Relaxed structures: P4/mmm CoPt(100) on Pnma TiSi(001)

5 cells of CoPt(100) on 2 of TiSi(001), with [001] along [010]; the film is strained by −2.3% and −2.7% in the plane and +2.7% along its normal. The learned potential PET-MAD placed the film on the substrate, for up to three pairs of terminations. DFT then relaxed up to 6 Å on each side of the interface, with the rest of the substrate held and the rest of the film rigid, and the same atoms of each slab alone.

The strained slab of P4/mmm CoPt(100) alone (25 Co and 25 Pt atoms), relaxed in r2SCAN+rVV10:
50
Lattice="3.6269 0 0 0 12.9997 0 0 0 25.6" pbc="T T F"
Pt 2.721 1.012 6.744
Pt 2.721 3.612 6.744
Pt 2.721 6.212 6.744
Pt 2.721 8.812 6.744
Pt 2.721 11.412 6.744
Co 0.908 2.312 8.037
Co 0.908 4.912 8.037
Co 0.908 7.512 8.037
Co 0.908 10.112 8.037
Co 0.908 12.712 8.037
Pt 2.721 1.012 9.427
Pt 2.721 3.612 9.427
Pt 2.721 6.212 9.427
Pt 2.721 8.812 9.427
Pt 2.721 11.412 9.427
Co 0.908 2.313 10.803
Co 0.908 4.913 10.803
Co 0.908 7.513 10.803
Co 0.908 10.113 10.803
Co 0.908 12.713 10.803
Pt 2.721 1.013 12.114
Pt 2.721 3.613 12.114
Pt 2.721 6.213 12.114
Pt 2.721 8.812 12.114
Pt 2.721 11.412 12.114
Co 0.908 2.313 13.486
Co 0.908 4.912 13.486
Co 0.908 7.513 13.486
Co 0.908 10.112 13.486
Co 0.908 12.712 13.486
Pt 2.721 1.013 14.859
Pt 2.721 3.613 14.859
Pt 2.721 6.213 14.859
Pt 2.721 8.812 14.859
Pt 2.721 11.412 14.859
Co 0.908 2.313 16.231
Co 0.908 4.912 16.231
Co 0.908 7.513 16.231
Co 0.908 10.112 16.231
Co 0.908 12.712 16.231
Pt 2.721 1.013 17.604
Pt 2.721 3.613 17.604
Pt 2.721 6.213 17.604
Pt 2.721 8.812 17.604
Pt 2.721 11.412 17.604
Co 0.908 2.313 18.976
Co 0.908 4.912 18.976
Co 0.908 7.513 18.976
Co 0.908 10.112 18.976
Co 0.908 12.712 18.976

The interface (25 Co, 25 Pt, 20 Si and 20 Ti atoms), relaxed in r2SCAN+rVV10:
90
Lattice="3.6269 0 0 0 12.9997 0 0 0 38.4" pbc="T T F"
Si 2.719 0.216 6.76
Si 2.719 6.716 6.76
Ti 0.904 1.908 6.859
Ti 0.904 8.408 6.859
Si 2.718 3.554 7.685
Si 2.718 10.054 7.685
Ti 0.905 5.382 7.92
Ti 0.905 11.882 7.92
Ti 2.719 1.163 9.208
Si 0.906 2.981 9.243
Ti 2.719 7.663 9.208
Si 0.906 9.481 9.243
Si 0.906 6.213 10.319
Si 0.906 12.713 10.319
Ti 2.72 4.403 10.368
Ti 2.72 10.903 10.368
Si 2.72 0.286 11.738
Ti 0.907 2.107 11.656
Si 2.72 6.786 11.738
Ti 0.907 8.607 11.656
Si 2.72 3.536 12.788
Ti 0.907 5.338 12.845
Si 2.72 10.036 12.788
Ti 0.907 11.885 12.922
Ti 2.721 7.654 14.131
Ti 2.721 1.124 14.229
Si 0.907 9.475 14.204
Si 0.907 2.935 14.262
Si 0.908 6.213 15.241
Ti 2.721 4.432 15.268
Ti 2.721 10.926 15.306
Si 0.908 12.741 15.461
Ti 0.908 8.517 16.526
Si 2.722 6.773 16.672
Ti 0.909 2.147 16.76
Si 2.722 0.252 17.046
Si 2.722 9.778 17.545
Si 2.722 3.697 17.623
Ti 0.909 5.484 17.866
Ti 0.909 11.537 17.926
Co 2.722 7.661 18.918
Co 2.723 2.17 19.226
Co 2.723 12.765 19.377
Co 2.723 4.899 19.498
Co 2.723 10.243 19.612
Pt 0.909 6.307 20.467
Pt 0.909 1.076 20.649
Pt 0.909 3.642 20.649
Pt 0.91 8.847 20.65
Pt 0.91 11.494 20.722
Co 2.723 2.349 22.023
Co 2.723 4.997 21.973
Co 2.723 7.541 22.016
Co 2.723 10.141 22.065
Co 2.723 12.777 22.057
Pt 0.91 6.262 23.35
Pt 0.91 1.061 23.388
Pt 0.91 3.667 23.367
Pt 0.91 8.857 23.382
Pt 0.91 11.458 23.419
Co 2.723 2.364 24.716
Co 2.723 4.963 24.716
Co 2.723 7.564 24.716
Co 2.723 10.163 24.716
Co 2.723 12.763 24.716
Pt 0.91 1.064 26.088
Pt 0.91 3.664 26.088
Pt 0.91 6.263 26.088
Pt 0.91 8.863 26.088
Pt 0.91 11.463 26.088
Co 2.723 2.364 27.461
Co 2.723 4.963 27.461
Co 2.723 7.564 27.461
Co 2.723 10.163 27.461
Co 2.723 12.763 27.461
Pt 0.91 1.064 28.833
Pt 0.91 3.664 28.833
Pt 0.91 6.263 28.833
Pt 0.91 8.863 28.833
Pt 0.91 11.463 28.833
Co 2.723 2.364 30.205
Co 2.723 4.963 30.205
Co 2.723 7.564 30.205
Co 2.723 10.163 30.205
Co 2.723 12.763 30.205
Pt 0.91 1.064 31.578
Pt 0.91 3.664 31.578
Pt 0.91 6.263 31.578
Pt 0.91 8.863 31.578
Pt 0.91 11.463 31.578

The strained slab of P4/mmm CoPt(100) alone (25 Co and 25 Pt atoms), relaxed in r2SCAN+rVV10:
50
Lattice="3.6269 0 0 0 12.9997 0 0 0 25.6" pbc="T T F"
Co 2.721 2.331 6.884
Co 2.721 4.931 6.884
Co 2.721 7.531 6.884
Co 2.721 10.131 6.884
Co 2.721 12.731 6.884
Pt 0.907 1.044 8.023
Pt 0.907 3.644 8.023
Pt 0.907 6.244 8.023
Pt 0.907 8.844 8.023
Pt 0.907 11.444 8.023
Co 2.721 2.337 9.456
Co 2.721 4.937 9.456
Co 2.721 7.537 9.456
Co 2.721 10.137 9.456
Co 2.721 12.737 9.456
Pt 0.907 1.036 10.791
Pt 0.907 3.636 10.791
Pt 0.907 6.236 10.791
Pt 0.907 8.836 10.791
Pt 0.907 11.436 10.791
Co 2.721 2.337 12.114
Co 2.721 4.937 12.114
Co 2.721 7.537 12.114
Co 2.721 10.136 12.114
Co 2.721 12.736 12.114
Pt 0.907 1.037 13.486
Pt 0.907 3.637 13.486
Pt 0.907 6.237 13.486
Pt 0.907 8.836 13.486
Pt 0.907 11.437 13.486
Co 2.721 2.337 14.859
Co 2.721 4.937 14.859
Co 2.721 7.537 14.859
Co 2.721 10.136 14.859
Co 2.721 12.736 14.859
Pt 0.907 1.037 16.231
Pt 0.907 3.637 16.231
Pt 0.907 6.237 16.231
Pt 0.907 8.836 16.231
Pt 0.907 11.437 16.231
Co 2.721 2.337 17.604
Co 2.721 4.937 17.604
Co 2.721 7.537 17.604
Co 2.721 10.136 17.604
Co 2.721 12.736 17.604
Pt 0.907 1.037 18.976
Pt 0.907 3.637 18.976
Pt 0.907 6.237 18.976
Pt 0.907 8.836 18.976
Pt 0.907 11.437 18.976
